Relaxed structures from a DFT study of Ge on Si's site next to O on C's site in SiC (P63mc); 4H polytype, on the Si site with 4 C at 1.89 to 1.90 Å and the C site with 4 Si at 1.89 Å

They can include metastable forms, forms that only their symmetry keeps from distorting, and reference structures, such as a clean host or a free molecule. Many lattices were held, and may come from another functional. Learned potentials proposed many of the starting structures, and made any amorphous part.

A supercell with the defect (79 C, 1 Ge, 1 O and 79 Si atoms), relaxed in r2SCAN:
160
Lattice="-6.1558 10.6622 0 7.6948 -2.6655 -10.0772 -12.3116 -5.3311 0" pbc="T T T"
Si -3.082 -5.331 -10.074
Si -1.533 -2.67 -10.074
Si 7.69 -2.661 -10.074
Si -6.151 0 -10.067
Si -3.059 -0.007 -10.058
Si -4.601 2.661 -10.051
Si -1.508 2.657 -10.036
Si -3.067 5.332 -10.049
C -6.168 -5.324 -8.198
C -3.086 -5.332 -8.181
C -7.704 -2.652 -8.207
C -4.612 -2.661 -8.201
C -1.539 -2.669 -8.187
C 1.54 -2.671 -8.19
C 4.613 -2.674 -8.208
C -9.239 0.01 -8.193
C -6.159 0.002 -8.182
C -3.073 -0.003 -8.175
C -0.002 -0.002 -8.189
C 3.063 0.005 -8.211
C -10.779 2.678 -8.181
C -7.69 2.669 -8.204
C -4.626 2.667 -8.169
C -1.525 2.658 -8.157
C 1.539 2.668 -8.189
C -6.155 5.322 -8.203
C -3.077 5.34 -8.164
C -0.002 5.334 -8.187
Si -3.08 -3.554 -7.555
Si 0 -3.561 -7.563
Si -6.164 -3.53 -7.596
Si -7.702 -0.878 -7.563
Si -4.618 -0.89 -7.554
Si -1.538 -0.893 -7.551
Si 1.53 -0.892 -7.567
Si 4.588 -0.898 -7.606
Si -9.235 1.788 -7.563
Si -6.159 1.777 -7.55
Si 3.074 1.78 -7.571
Si -7.694 4.44 -7.564
Si 1.537 4.448 -7.559
Si -0.005 7.112 -7.558
Si -4.634 -6.208 -7.548
Si -3.077 1.775 -7.547
Si 0.006 1.772 -7.544
Si -4.616 4.444 -7.549
Si -1.538 4.443 -7.547
Si -3.076 7.113 -7.546
C -7.754 -6.228 -5.741
C -3.084 -3.56 -5.661
C -9.247 -3.548 -5.673
C -6.18 -3.512 -5.719
C -10.778 -0.88 -5.664
C -7.709 -0.869 -5.672
C -4.624 -0.901 -5.66
C -1.547 -0.896 -5.66
C 1.513 -0.89 -5.675
C -12.315 1.788 -5.662
C -9.24 1.797 -5.667
C -6.156 1.774 -5.659
C -3.08 1.771 -5.656
C -0.002 1.775 -5.654
C -7.696 4.437 -5.673
C -4.613 4.445 -5.656
C -1.538 4.446 -5.654
C -6.156 7.102 -5.666
C -10.829 4.479 -5.614
C -3.071 7.122 -5.648
Si -6.278 -5.274 -5.194
Si -7.717 -2.639 -5.06
Si 3.039 0.002 -5.063
Si -4.63 -2.686 -5.038
Si -1.541 -2.674 -5.037
Si -12.314 0.011 -5.036
Si -9.243 0.016 -5.042
Si -6.158 -0.005 -5.038
Si -3.087 -0.012 -5.036
Si -0.016 -0.002 -5.038
Si -13.842 2.693 -5.036
Si -10.782 2.678 -5.03
Si -7.689 2.664 -5.038
Si -4.614 2.665 -5.037
Si -1.542 2.666 -5.036
Si 1.53 2.674 -5.038
Si -9.227 5.33 -5.032
Si -6.153 5.328 -5.036
Si -3.073 5.342 -5.033
Si -4.619 7.999 -5.038
O -12.873 5.54 -3.581
C -9.325 -5.319 -3.165
C -10.791 -2.654 -3.15
C -4.654 -2.733 -3.157
C -7.734 -2.622 -3.166
C -9.234 0.009 -3.153
C -6.15 -0.023 -3.151
C -0.032 -0.003 -3.151
C -10.724 2.649 -3.151
C -7.655 2.636 -3.152
C -9.104 5.269 -3.17
C -4.608 8.005 -3.15
C -12.307 0.015 -3.149
C -3.094 -0.031 -3.149
C -4.601 2.663 -3.15
C -1.544 2.663 -3.149
C -13.778 2.761 -3.137
C -6.119 5.327 -3.15
C -3.05 5.36 -3.147
C -7.692 7.981 -3.148
Si -7.847 -4.371 -2.596
Si -10.828 -4.434 -2.52
Si -12.323 -1.767 -2.521
Si -9.258 -1.754 -2.52
Si -6.157 -1.805 -2.521
Si -3.101 -1.829 -2.522
Si -13.82 0.941 -2.52
Si -10.762 0.889 -2.517
Si -7.679 0.87 -2.519
Si -4.617 0.876 -2.524
Si -1.562 0.877 -2.521
Si -9.173 3.522 -2.522
Si -6.134 3.55 -2.523
Si -15.378 3.576 -2.522
Si -3.067 3.567 -2.522
Si -7.655 6.207 -2.514
Si -4.597 6.227 -2.523
Si -6.16 8.885 -2.517
Si -12.156 3.615 -2.437
Ge -10.764 5.991 -2.428
C -13.824 6.202 -0.698
C -10.776 -4.44 -0.625
C -12.312 -1.773 -0.627
C -9.234 -1.782 -0.624
C -6.146 -1.789 -0.626
C -13.841 0.899 -0.627
C -10.761 0.887 -0.624
C -7.688 0.88 -0.623
C -4.616 0.885 -0.631
C -1.543 0.888 -0.627
C -12.294 3.544 -0.57
C -15.383 3.555 -0.627
C -9.221 3.551 -0.621
C -6.153 3.555 -0.63
C -3.077 3.561 -0.629
C -7.681 6.216 -0.618
C -4.612 6.227 -0.629
C -9.234 8.873 -0.629
C -6.156 8.89 -0.621
C -10.736 6.217 -0.48
Si -7.685 -2.674 -0.02
Si -12.304 0.006 -0.008
Si -6.15 -0.009 -0.003
Si -3.08 -0.011 -0.015
Si -16.927 2.671 -0.004
Si -7.687 2.66 0
Si -4.619 2.667 -0.016
Si -1.541 2.668 -0.01
Si -15.382 5.328 -0.02
Si -6.147 5.331 -0.001
Si -3.076 5.341 -0.014
Si -7.694 7.993 0
